Relaxed structures from a DFT study of an O vacancy in amorphous In-Ga-Zn oxide (In:Ga:Zn = 3:1:2)

They can include metastable forms and reference structures, such as a clean host or a free molecule. Learned potentials proposed many of the starting structures, and made any amorphous part.

A periodic cell (Ga12In36O95Zn24, charge +2), relaxed in r2SCAN:
167
Lattice="13.0442 0 0 0 13.0442 0 0 0 13.0442" pbc="T T T"
In 5.097 10.057 0.008
O 11.782 10.021 0.131
O 3.495 0.011 0.153
O 8.935 9.58 0.307
O 8.988 1.72 0.499
In 2.236 11.364 0.59
Ga 12.239 1.405 0.71
In 7.599 0.19 0.829
O 0.984 1.634 0.841
O 9.67 4.318 0.848
O 1.222 8.005 0.753
In 10.256 11.234 1.06
O 6.39 4.353 1.219
O 8.256 6.878 1.177
O 11.699 12.782 1.193
O 3.771 5.669 1.273
O 6.109 8.945 1.516
O 3.573 2.364 1.554
Ga 7.959 8.637 1.558
In 10.19 6.145 1.74
Zn 5.287 7.046 1.738
O 4.17 11.193 1.704
Ga 9.617 2.775 1.877
In 12.823 9.15 1.868
In 4.525 0.375 1.993
O 11.439 2.41 2.142
Zn 4.454 4.001 2.124
O 8.629 11.93 2.104
In 2.243 6.953 2.228
O 1.078 11.032 2.324
O 11.198 7.819 2.48
O 6.449 0.517 2.641
In 1.899 1.839 2.763
O 11.284 10.451 2.824
O 3.896 8.06 2.918
In 12.343 12.208 3.111
O 8.438 2.922 3.202
In 7.263 4.702 3.209
O 11.584 5.222 3.159
In 4.799 9.912 3.158
O 0.986 3.609 3.326
O 8.347 9.084 3.324
Ga 12.181 3.534 3.424
O 5.985 6.435 3.513
O 0.836 8.079 3.517
O 5.531 3.468 3.685
O 0.698 0.487 3.831
O 3.348 0.539 3.813
O 2.848 5.671 3.848
O 8.806 6.018 3.822
In 7.873 11.522 3.937
Zn 10.234 9.328 4.023
Zn 2.15 11.946 3.965
In 6.975 1.837 4.239
In 12.238 6.911 4.18
In 7.438 7.608 4.528
O 6.027 10.87 4.481
O 3.311 10.458 4.558
Ga 1.766 4.513 4.754
Zn 1.822 9.207 4.844
O 11.27 12.8 4.782
In 4.15 7.027 4.867
O 8.068 0.192 5.151
O 11.979 2.989 5.169
Zn 4.77 4.048 5.317
O 11.393 8.455 5.333
O 9.123 10.607 5.449
O 2.943 3.319 5.525
O 7.566 3.901 5.525
O 0.418 5.533 5.631
In 12.572 1.082 5.712
Zn 8.902 5.319 5.702
O 5.636 8.405 5.684
O 0.953 10.816 5.712
In 3.413 1.299 6.028
O 5.649 1.695 6.036
O 2.624 7.91 6.006
In 4.705 10.437 6.215
O 4.816 5.627 6.431
O 7.909 6.911 6.449
In 10.056 12.395 6.398
Zn 12.073 4.357 6.503
Zn 12.534 9.795 6.548
Zn 6.762 0.091 6.595
O 1.364 0.652 6.558
O 10.551 5.686 6.725
O 3.632 12.252 6.833
Zn 1.178 6.964 6.873
Ga 1.767 11.912 7
Zn 10.91 7.617 7.081
In 8.093 10.132 7.2
In 7.008 3.121 7.31
O 6.306 11.413 7.347
O 11.117 0.92 7.369
In 6.12 7.223 7.46
O 11.658 11.207 7.537
O 12.789 8.117 7.615
O 8.039 1.351 7.678
O 9.696 8.826 8.001
Zn 3.897 5.354 8.149
O 4.127 9.649 8.133
O 3.592 1.642 8.182
Zn 9.913 2.165 8.199
O 9.055 11.755 8.226
O 11.569 3.731 8.324
O 2.164 6.421 8.438
O 8.775 3.921 8.523
Ga 10.24 5.033 8.499
O 7.093 8.862 8.517
Zn 4.326 12.985 8.624
O 1.254 11.656 8.725
Zn 12.495 12.685 8.686
O 5.979 4.082 8.802
Zn 3.177 8.084 8.761
O 4.861 6.959 9.097
In 10.558 10.456 9.184
O 3.093 4.033 9.279
In 7.843 0.264 9.416
O 0.115 1.292 9.362
In 1.974 2.107 9.448
Ga 8.722 7.909 9.372
In 5.675 10.304 9.367
O 10.257 6.582 9.511
Zn 0.101 8.175 9.535
O 5.857 1.032 9.825
In 4.726 2.868 9.936
Zn 7.487 4.764 9.857
O 7.578 6.658 10.075
O 4.196 11.76 10.146
In 1.673 5.357 10.225
O 1.887 8.799 10.162
O 7.099 11.605 10.165
O 9.391 1.454 10.33
In 12.168 2.832 10.265
In 2.313 10.838 10.336
O 11.369 12.109 10.396
O 12.952 6.452 10.491
O 11.895 9.375 10.472
O 9.167 9.299 10.607
O 0.962 3.499 10.822
Zn 5.891 7.41 10.751
O 10.759 4.236 10.894
O 3.342 1.583 11.026
Ga 11.29 5.998 11.037
O 6.05 9.319 11.287
Ga 10.383 0.254 11.393
In 4.995 0.107 11.611
O 2.844 6.381 11.609
Zn 12.53 10.941 11.567
O 7.605 4.095 11.744
In 7.865 10.584 11.751
O 4.777 3.915 11.876
O 1.166 11.683 11.867
O 11.414 1.697 12.086
In 9.459 3.128 12.052
Zn 2.127 8.15 12.067
In 10.576 8.705 12.093
O 3.166 9.853 12.401
O 9.255 12.199 12.368
Ga 4.185 5.56 12.489
O 5.677 6.677 12.584
O 10.741 6.753 12.599
Zn 2.586 1.778 12.792
Ga 6.238 3.236 12.801
O 6.339 11.767 12.827
O 6.145 1.436 12.86
Zn 7.381 5.723 12.992

A periodic cell (Ga12In36O95Zn24, charge +2), relaxed in HSE06:
167
Lattice="13.0442 0 0 0 13.0442 0 0 0 13.0442" pbc="T T T"
O 3.473 0 0.138
O 11.748 10.017 0.148
O 8.913 9.6 0.299
O 8.965 1.739 0.527
In 2.246 11.333 0.584
Ga 12.2 1.411 0.73
In 7.579 0.19 0.799
O 0.944 1.648 0.837
O 1.222 8.007 0.761
O 9.667 4.323 0.9
In 10.227 11.245 1.067
O 6.4 4.334 1.223
O 8.277 6.906 1.164
O 11.663 12.79 1.214
O 3.785 5.683 1.265
O 3.54 2.362 1.543
O 6.1 8.946 1.505
Ga 7.95 8.653 1.553
Zn 5.28 7.05 1.749
O 4.169 11.188 1.692
In 10.17 6.149 1.788
Ga 9.58 2.778 1.921
In 12.817 9.147 1.861
In 4.469 0.363 1.974
Zn 4.458 3.988 2.1
O 8.583 11.921 2.091
O 11.409 2.421 2.163
In 2.251 6.972 2.225
O 1.071 11.028 2.302
O 6.386 0.564 2.538
O 11.205 7.815 2.5
In 1.869 1.835 2.744
O 11.276 10.452 2.811
O 3.893 8.067 2.931
In 4.788 9.916 3.147
In 12.336 12.193 3.103
O 8.403 2.921 3.247
O 11.592 5.233 3.182
O 0.977 3.591 3.346
In 7.243 4.696 3.259
O 8.355 9.075 3.322
Ga 12.174 3.541 3.435
O 5.981 6.437 3.513
O 0.836 8.09 3.505
O 5.512 3.471 3.68
O 0.674 0.482 3.803
O 3.32 0.549 3.784
O 2.817 5.694 3.836
O 8.787 6.029 3.809
In 7.898 11.504 3.95
Zn 10.264 9.259 3.976
Zn 2.146 11.954 3.956
In 6.884 1.807 4.164
In 12.275 6.909 4.183
O 6.045 10.838 4.449
In 7.41 7.623 4.509
O 3.323 10.476 4.554
Ga 1.776 4.51 4.749
Zn 1.848 9.207 4.839
O 11.295 12.758 4.803
In 4.137 7.015 4.871
O 7.966 0.222 5.055
O 11.973 2.978 5.173
O 11.408 8.431 5.333
Zn 4.812 4.017 5.365
O 2.952 3.33 5.532
O 9.121 10.632 5.478
O 7.496 4.019 5.552
O 0.423 5.516 5.635
In 12.572 1.078 5.691
Zn 8.885 5.382 5.713
O 5.61 8.404 5.665
O 0.974 10.797 5.737
In 3.397 1.321 6.046
O 5.624 1.746 6.021
O 2.609 7.89 5.997
In 4.732 10.458 6.196
O 4.814 5.642 6.431
O 7.909 6.996 6.426
O 1.363 0.64 6.514
Zn 12.065 4.346 6.508
In 10.174 12.298 6.455
Zn 6.774 0.114 6.56
Zn 12.576 9.764 6.574
O 10.544 5.678 6.744
O 3.645 12.271 6.817
Zn 1.182 6.941 6.886
Ga 1.787 11.918 6.994
Zn 10.913 7.614 7.085
In 8.104 10.152 7.224
In 7.052 3.12 7.298
O 6.323 11.43 7.322
O 11.156 0.889 7.37
In 6.121 7.259 7.438
O 12.793 8.094 7.633
O 11.699 11.163 7.587
O 8.039 1.338 7.665
O 9.706 8.825 8.02
O 4.153 9.668 8.107
O 3.551 1.639 8.19
Zn 9.933 2.123 8.214
Zn 3.908 5.374 8.159
O 9.095 11.744 8.238
O 11.572 3.719 8.345
O 8.794 3.901 8.522
Ga 10.246 5.018 8.507
O 2.172 6.426 8.455
O 7.096 8.883 8.507
Zn 4.32 12.989 8.622
O 1.292 11.69 8.725
Zn 12.527 12.688 8.73
O 6.009 4.03 8.805
Zn 3.189 8.103 8.75
O 4.875 6.984 9.071
In 10.568 10.436 9.214
O 3.11 4.041 9.29
In 7.826 0.267 9.404
O 0.127 1.313 9.399
Ga 8.731 7.906 9.369
In 5.678 10.311 9.358
In 1.977 2.129 9.472
O 10.259 6.556 9.53
Zn 0.105 8.165 9.557
O 5.831 1.005 9.796
In 4.73 2.862 9.928
Zn 7.503 4.743 9.86
O 7.574 6.649 10.008
O 7.129 11.588 10.125
In 1.691 5.366 10.233
O 1.9 8.816 10.157
O 4.192 11.752 10.151
O 9.386 1.425 10.302
In 12.182 2.848 10.29
In 2.313 10.844 10.333
O 11.373 12.098 10.415
O 12.964 6.437 10.501
O 11.885 9.357 10.498
O 9.165 9.285 10.619
Zn 5.917 7.415 10.733
O 0.972 3.519 10.822
O 10.784 4.229 10.943
O 3.345 1.598 11.032
Ga 11.301 5.999 11.053
O 6.054 9.331 11.273
Ga 10.37 0.252 11.38
In 4.972 0.118 11.601
O 2.853 6.375 11.619
Zn 12.516 10.925 11.595
In 7.863 10.592 11.732
O 7.643 4.099 11.756
O 4.806 3.923 11.863
O 1.17 11.631 11.875
O 11.385 1.696 12.097
In 9.485 3.148 12.109
Zn 2.145 8.147 12.069
In 10.554 8.7 12.112
O 3.187 9.835 12.419
O 9.245 12.207 12.367
Ga 4.207 5.561 12.485
O 5.696 6.67 12.561
O 10.755 6.761 12.608
O 6.178 1.441 12.773
Zn 2.564 1.779 12.796
Ga 6.261 3.238 12.784
O 6.326 11.771 12.787
Zn 7.379 5.718 13.028
In 5.112 10.062 13.039

A periodic cell (Ga12In36O95Zn24, charge +2), relaxed in r2SCAN:
167
Lattice="13.0442 0 0 0 13.0442 0 0 0 13.0442" pbc="T T T"
O 11.784 10.014 0.117
O 3.366 0.08 0.199
O 5.922 1.446 0.239
O 8.932 9.661 0.248
O 8.889 1.748 0.554
In 2.256 11.343 0.578
O 1.207 7.991 0.711
Ga 12.199 1.428 0.801
In 7.564 0.176 0.904
O 0.922 1.754 0.894
O 9.654 4.286 0.978
O 8.275 6.923 1.049
In 10.278 11.247 1.061
O 6.378 4.413 1.249
O 3.729 5.684 1.249
O 11.761 12.755 1.189
Ga 7.949 8.665 1.441
O 6.098 8.953 1.43
O 3.504 2.468 1.549
O 4.22 11.226 1.597
Zn 5.275 7.051 1.671
In 10.103 6.145 1.832
In 12.81 9.104 1.831
In 4.55 0.544 1.926
Ga 9.512 2.734 1.995
O 8.692 11.977 2.126
O 11.345 2.357 2.242
Zn 4.435 4.069 2.161
In 2.227 6.937 2.19
O 1.142 10.986 2.314
O 11.191 7.793 2.524
O 6.415 0.311 2.763
In 1.903 1.884 2.788
O 11.332 10.415 2.794
O 3.869 8.057 2.873
In 4.773 9.915 3.048
In 12.45 12.131 3.077
O 11.514 5.201 3.249
O 8.376 9.083 3.186
O 8.333 2.826 3.338
In 7.21 4.65 3.322
O 0.91 3.578 3.412
Ga 12.109 3.513 3.482
O 5.93 6.428 3.462
O 0.832 8.055 3.473
O 5.484 3.432 3.684
O 0.777 0.44 3.818
O 3.424 0.631 3.801
O 2.784 5.636 3.815
O 8.747 6.071 3.753
Zn 10.27 9.236 3.949
In 7.87 11.518 3.928
Zn 2.289 12.019 3.884
In 12.278 6.876 4.201
In 6.82 1.686 4.311
In 7.328 7.714 4.351
O 6.118 10.611 4.406
O 3.326 10.485 4.485
Zn 1.859 9.205 4.745
O 11.365 12.739 4.729
Ga 1.75 4.49 4.796
In 4.115 6.961 4.815
O 7.983 0.139 5.205
O 11.894 2.938 5.219
O 9.227 10.478 5.296
Zn 4.833 3.932 5.437
O 11.42 8.391 5.369
O 2.911 3.327 5.603
O 7.512 4.259 5.632
In 12.614 1.064 5.674
O 0.39 5.488 5.684
Zn 8.915 5.575 5.682
O 5.532 8.353 5.651
O 0.932 10.735 5.694
O 2.599 7.899 5.935
In 3.47 1.324 6.085
O 5.58 2.068 6.061
In 4.752 10.395 6.143
O 7.991 7.366 6.307
O 4.835 5.638 6.414
In 10.369 12.051 6.351
Zn 12.002 4.32 6.53
O 1.39 0.64 6.554
Zn 12.626 9.628 6.55
O 3.64 12.215 6.686
O 10.508 5.642 6.807
Zn 1.248 6.908 6.871
Ga 1.76 11.868 6.879
In 8.23 9.688 6.995
Zn 7.511 12.677 6.986
Zn 10.997 7.521 7.148
O 6.465 11.081 7.232
In 7.068 3.164 7.306
O 11.228 0.723 7.35
In 6.108 7.233 7.373
O 12.853 8.011 7.647
O 11.877 11.067 7.647
O 8.064 1.344 7.84
O 9.095 11.515 7.916
O 9.798 8.702 8.082
Zn 10.033 1.981 8.184
Zn 3.98 5.326 8.163
O 4.168 9.693 8.152
O 3.64 1.518 8.285
O 11.428 3.574 8.334
O 2.256 6.422 8.431
O 8.651 3.955 8.622
Ga 10.163 4.947 8.574
O 7.168 8.709 8.582
Zn 3.713 12.697 8.623
O 1.639 11.842 8.728
Zn 12.566 12.667 8.696
O 5.92 4.104 8.786
Zn 3.254 8.088 8.761
O 4.935 6.949 9.088
O 3.051 3.992 9.214
In 5.841 10.382 9.242
In 10.535 10.419 9.183
O 0.104 1.263 9.434
In 1.955 2.094 9.454
Ga 8.734 7.842 9.477
O 10.253 6.516 9.555
Zn 0.107 8.15 9.56
In 7.761 0.646 9.776
Zn 7.381 4.775 9.932
In 4.684 2.916 9.976
O 7.293 11.743 9.988
O 1.904 8.765 10.14
In 1.681 5.346 10.182
O 4.303 11.78 10.203
O 9.566 1.524 10.341
In 12.144 2.809 10.329
O 7.657 6.627 10.386
In 2.421 10.752 10.396
O 11.388 12.081 10.375
O 6.074 1.462 10.516
O 12.959 6.414 10.468
O 11.894 9.338 10.477
O 9.18 9.322 10.605
Zn 5.923 7.482 10.739
O 0.949 3.503 10.811
O 10.774 4.234 10.96
O 3.283 1.619 11.066
Ga 11.31 5.995 11.077
O 6.123 9.421 11.201
Ga 10.475 0.252 11.409
Zn 12.558 10.884 11.544
O 2.836 6.362 11.573
In 4.884 0.197 11.717
In 7.91 10.697 11.663
O 7.576 4.025 11.807
O 1.191 11.63 11.839
O 4.769 3.926 11.915
Zn 2.128 8.116 12.049
In 10.555 8.694 12.11
O 11.414 1.711 12.168
In 9.477 3.18 12.165
O 3.199 9.826 12.36
O 9.287 12.26 12.36
Ga 4.172 5.571 12.481
O 5.625 6.734 12.578
O 10.796 6.757 12.642
O 6.371 11.845 12.733
Zn 2.488 1.871 12.811
Ga 6.201 3.212 12.885
Zn 7.339 5.747 12.933
In 5.146 10.099 12.965

A periodic cell (Ga12In36O95Zn24, charge +2), relaxed in HSE06:
167
Lattice="13.0442 0 0 0 13.0442 0 0 0 13.0442" pbc="T T T"
O 11.76 10.008 0.126
O 3.378 0.07 0.2
O 5.925 1.455 0.211
O 8.918 9.663 0.242
O 8.88 1.753 0.56
In 2.278 11.329 0.578
O 1.219 8.001 0.724
Ga 12.18 1.423 0.806
In 7.549 0.186 0.911
O 0.903 1.741 0.894
O 9.656 4.288 0.995
O 8.289 6.928 1.053
In 10.258 11.245 1.067
O 11.726 12.759 1.207
O 6.375 4.415 1.253
O 3.731 5.702 1.252
Ga 7.949 8.666 1.443
O 6.099 8.956 1.425
O 3.488 2.471 1.549
O 4.226 11.213 1.593
Zn 5.272 7.058 1.682
In 12.8 9.089 1.821
In 4.539 0.563 1.917
In 10.093 6.14 1.854
Ga 9.502 2.735 2.004
O 8.655 11.957 2.119
O 11.335 2.368 2.241
Zn 4.423 4.073 2.16
In 2.236 6.955 2.199
O 1.145 10.992 2.295
O 11.201 7.774 2.518
O 6.395 0.363 2.739
In 1.884 1.875 2.777
O 11.332 10.404 2.78
O 3.871 8.066 2.887
In 4.774 9.919 3.049
In 12.452 12.114 3.059
O 8.377 9.055 3.192
O 8.315 2.829 3.335
In 7.196 4.645 3.326
O 11.517 5.202 3.266
O 0.911 3.568 3.409
Ga 12.112 3.513 3.48
O 5.93 6.43 3.467
O 0.828 8.055 3.464
O 5.478 3.445 3.687
O 0.756 0.436 3.793
O 3.401 0.632 3.762
O 2.777 5.646 3.813
O 8.729 6.05 3.756
In 7.879 11.525 3.941
Zn 2.298 12.018 3.859
Zn 10.276 9.229 3.951
In 12.289 6.876 4.193
In 6.8 1.702 4.311
In 7.328 7.699 4.349
O 6.116 10.638 4.383
O 3.34 10.493 4.488
Zn 1.88 9.201 4.744
O 11.389 12.689 4.734
Ga 1.751 4.488 4.786
In 4.114 6.962 4.819
O 7.945 0.153 5.182
O 11.912 2.914 5.211
O 9.224 10.481 5.299
Zn 4.83 3.939 5.447
O 11.428 8.372 5.367
In 12.62 1.04 5.646
O 2.906 3.326 5.598
O 7.503 4.228 5.64
O 5.53 8.368 5.628
O 0.39 5.471 5.682
Zn 8.887 5.563 5.692
O 0.954 10.705 5.721
O 2.59 7.874 5.922
In 3.456 1.34 6.109
O 5.565 2.075 6.064
In 4.782 10.424 6.131
O 7.969 7.367 6.302
O 4.839 5.657 6.417
In 10.429 11.997 6.363
O 1.392 0.614 6.516
Zn 11.984 4.302 6.518
Zn 12.654 9.602 6.573
O 3.654 12.229 6.684
O 10.499 5.626 6.802
Zn 1.254 6.885 6.881
Ga 1.782 11.859 6.874
In 8.247 9.695 7.003
Zn 7.554 12.68 6.974
Zn 11 7.507 7.147
O 6.495 11.083 7.221
O 11.26 0.688 7.332
In 7.06 3.162 7.32
In 6.089 7.282 7.36
O 12.855 7.987 7.657
O 11.895 11.039 7.67
O 8.073 1.351 7.85
O 9.129 11.503 7.905
O 9.803 8.697 8.085
O 4.214 9.694 8.127
Zn 10.054 1.933 8.171
Zn 4 5.341 8.184
O 3.593 1.53 8.291
O 11.389 3.547 8.337
O 2.268 6.43 8.445
O 8.613 3.992 8.616
Ga 10.144 4.935 8.56
O 7.18 8.722 8.573
Zn 3.689 12.711 8.63
O 1.659 11.837 8.724
Zn 12.58 12.673 8.711
O 5.908 4.084 8.798
Zn 3.265 8.106 8.764
O 4.951 6.973 9.078
O 3.056 4.007 9.238
In 5.858 10.399 9.23
In 10.549 10.407 9.192
O 0.107 1.285 9.439
In 1.948 2.124 9.479
O 10.247 6.495 9.548
Ga 8.738 7.847 9.475
Zn 0.114 8.15 9.572
In 7.747 0.663 9.78
Zn 7.371 4.789 9.938
In 4.672 2.924 9.994
O 7.309 11.756 9.977
O 1.918 8.786 10.141
In 1.684 5.363 10.187
O 4.299 11.785 10.202
O 9.558 1.502 10.336
In 12.136 2.812 10.336
O 7.66 6.642 10.38
In 2.428 10.764 10.408
O 11.389 12.076 10.38
O 6.04 1.441 10.479
O 12.957 6.407 10.463
O 11.89 9.334 10.487
O 9.185 9.329 10.604
Zn 5.941 7.507 10.739
O 0.928 3.529 10.788
O 10.781 4.224 10.988
O 3.273 1.629 11.075
Ga 11.307 5.991 11.068
O 6.131 9.45 11.194
Ga 10.468 0.247 11.407
O 2.831 6.36 11.586
Zn 12.546 10.882 11.563
In 4.879 0.202 11.713
In 7.915 10.712 11.653
O 7.584 4.021 11.816
O 4.777 3.939 11.919
O 1.197 11.593 11.856
Zn 2.148 8.124 12.057
In 10.543 8.697 12.111
O 11.404 1.702 12.168
In 9.48 3.193 12.189
O 3.227 9.83 12.364
O 9.294 12.251 12.363
Ga 4.176 5.58 12.487
O 5.627 6.736 12.57
O 10.793 6.769 12.619
O 6.375 11.858 12.723
Zn 2.484 1.863 12.826
Ga 6.204 3.222 12.887
Zn 7.334 5.753 12.947
In 5.166 10.113 12.966

A periodic cell (Ga12In36O95Zn24), relaxed in r2SCAN:
167
Lattice="13.0442 0 0 0 13.0442 0 0 0 13.0442" pbc="T T T"
In 5.131 10.121 0.024
O 11.798 10.007 0.09
O 3.418 0.048 0.17
O 5.959 1.477 0.238
O 8.994 9.655 0.222
In 2.255 11.345 0.493
O 8.945 1.697 0.598
Ga 12.213 1.412 0.825
O 0.943 1.746 0.846
O 1.273 8.054 0.763
In 7.595 0.153 0.938
O 9.574 4.269 0.988
O 8.274 6.876 1.087
In 10.308 11.247 1.114
O 6.35 4.424 1.212
O 3.666 5.68 1.284
O 11.785 12.748 1.259
Ga 8.018 8.641 1.371
O 6.188 8.956 1.392
O 3.485 2.491 1.511
Zn 5.317 7.07 1.66
In 10.149 6.112 1.79
In 12.775 9.063 1.798
O 4.145 11.199 1.809
In 4.556 0.645 1.869
Ga 9.543 2.728 2.013
Zn 4.467 4.074 2.107
O 11.377 2.43 2.225
O 8.685 11.934 2.183
In 2.333 7.055 2.264
O 1.256 11.133 2.337
O 11.219 7.774 2.513
O 6.365 0.301 2.749
In 1.867 1.962 2.761
O 11.442 10.423 2.806
O 4.021 8.159 2.902
O 8.49 9.033 3.107
In 12.565 12.169 3.145
In 7.223 4.58 3.228
O 11.555 5.212 3.243
In 5.184 9.979 3.226
O 0.973 3.757 3.346
O 8.347 2.753 3.359
O 5.966 6.395 3.446
Ga 12.181 3.527 3.508
O 0.865 8.113 3.495
Zn 2.77 11.795 3.477
O 5.484 3.402 3.63
O 3.317 0.599 3.729
O 0.389 0.916 3.702
O 8.79 5.936 3.697
O 2.83 5.805 3.936
In 7.627 11.318 3.865
Zn 10.304 9.326 3.98
In 12.293 6.894 4.203
In 7.473 7.609 4.191
In 6.824 1.621 4.318
O 3.539 10.402 4.548
Zn 1.889 9.274 4.7
Ga 1.787 4.577 4.797
O 11.43 12.591 4.823
In 4.244 7.048 4.856
O 9.125 10.445 5.249
O 7.868 13 5.169
O 11.964 3.071 5.289
O 11.454 8.44 5.347
Zn 4.87 3.936 5.395
O 2.922 3.353 5.547
O 7.447 4.256 5.625
In 12.54 1.111 5.658
Zn 8.906 5.526 5.657
O 0.471 5.624 5.706
O 5.634 8.392 5.74
O 0.949 10.704 5.694
In 3.416 1.318 6.02
O 5.502 2.041 5.973
O 2.786 8.147 6.038
O 8.12 7.483 6.107
In 10.166 12.093 6.319
O 4.886 5.637 6.418
O 1.371 0.65 6.452
In 4.367 10.016 6.468
Zn 12.111 4.464 6.629
Zn 12.576 9.708 6.563
O 10.52 5.694 6.721
O 3.595 12.121 6.738
Zn 1.359 7.085 6.875
In 8.172 9.564 6.95
Ga 1.711 11.907 6.851
Zn 7.215 12.512 6.932
Zn 10.995 7.563 7.1
O 6.258 10.87 7.159
O 11.094 0.781 7.266
In 7.071 3.093 7.295
In 6.388 6.973 7.404
O 12.871 8.056 7.633
O 11.742 11.114 7.626
O 7.598 1.13 7.764
O 8.938 11.432 7.87
Zn 10.255 2.25 7.96
Zn 4.008 5.313 8.149
O 9.769 8.639 8.084
O 3.603 1.521 8.216
O 8.91 3.493 8.356
O 11.537 3.855 8.421
Ga 9.889 5.083 8.437
O 8.092 6.041 8.377
O 2.275 6.393 8.42
O 3.976 9.695 8.543
O 7.128 8.658 8.619
Zn 3.826 12.732 8.582
O 1.484 11.806 8.693
Zn 12.549 12.599 8.741
O 5.963 4.057 8.793
O 5.02 6.867 9.144
Zn 3.314 7.926 9.054
In 10.425 10.383 9.148
O 3.061 3.977 9.19
O 0.038 1.31 9.278
In 5.885 10.352 9.281
In 1.936 2.063 9.415
Ga 8.674 7.646 9.462
Zn 0.065 8.11 9.56
In 7.774 0.68 9.722
O 10.278 6.459 9.667
Zn 7.262 5.01 9.908
In 4.686 2.915 9.982
O 7.268 11.773 10.036
In 1.669 5.303 10.173
O 1.844 8.723 10.212
O 4.319 11.838 10.178
In 12.129 2.821 10.319
In 2.476 10.707 10.256
O 11.867 9.34 10.427
O 11.329 12.061 10.36
O 6.083 1.485 10.536
O 9.479 1.518 10.52
O 12.993 6.405 10.538
O 9.134 9.289 10.573
O 0.975 3.444 10.805
Zn 5.898 7.546 10.816
O 7.68 6.722 10.881
O 3.277 1.591 11.022
Ga 11.333 5.934 11.118
O 10.87 4.173 11.198
O 6.093 9.465 11.261
Ga 10.457 0.226 11.455
O 2.834 6.368 11.54
Zn 12.559 10.865 11.484
In 4.939 0.189 11.699
O 7.556 4.024 11.726
In 7.917 10.686 11.675
O 1.219 11.58 11.739
O 4.731 3.945 11.913
In 10.551 8.684 12.039
Zn 2.104 8.117 12.074
O 11.495 1.616 12.16
In 9.41 3.122 12.156
O 3.236 9.839 12.354
O 9.294 12.22 12.423
Ga 4.133 5.583 12.516
Zn 2.473 1.85 12.75
Zn 7.418 5.895 12.732
O 5.541 6.775 12.662
O 10.857 6.778 12.677
Ga 6.212 3.251 12.834
O 6.36 11.84 12.793
